Relaxed crystal structures

VN (F-43m), relaxed in r2SCAN:
{"group": "F-43m", "cell": {"a": 4.451}, "sites": [["V", "4a", 0, 0, 0], ["N", "4c", 0.25, 0.25, 0.25]]}

VN (P63/mmc), relaxed in r2SCAN:
{"group": "P6_3/mmc", "cell": {"a": 3.368, "c": 4.137}, "sites": [["V", "2c", "1/3", "2/3", 0.25], ["N", "2d", "1/3", "2/3", 0.75]]}

CrN (F-43m), relaxed in r2SCAN:
{"group": "F-43m", "cell": {"a": 4.39}, "sites": [["Cr", "4a", 0, 0, 0], ["N", "4c", 0.25, 0.25, 0.25]]}

MnN (F-43m), relaxed in PBEsol:
{"group": "F-43m", "cell": {"a": 4.202}, "sites": [["Mn", "4a", 0, 0, 0], ["N", "4c", 0.25, 0.25, 0.25]]}
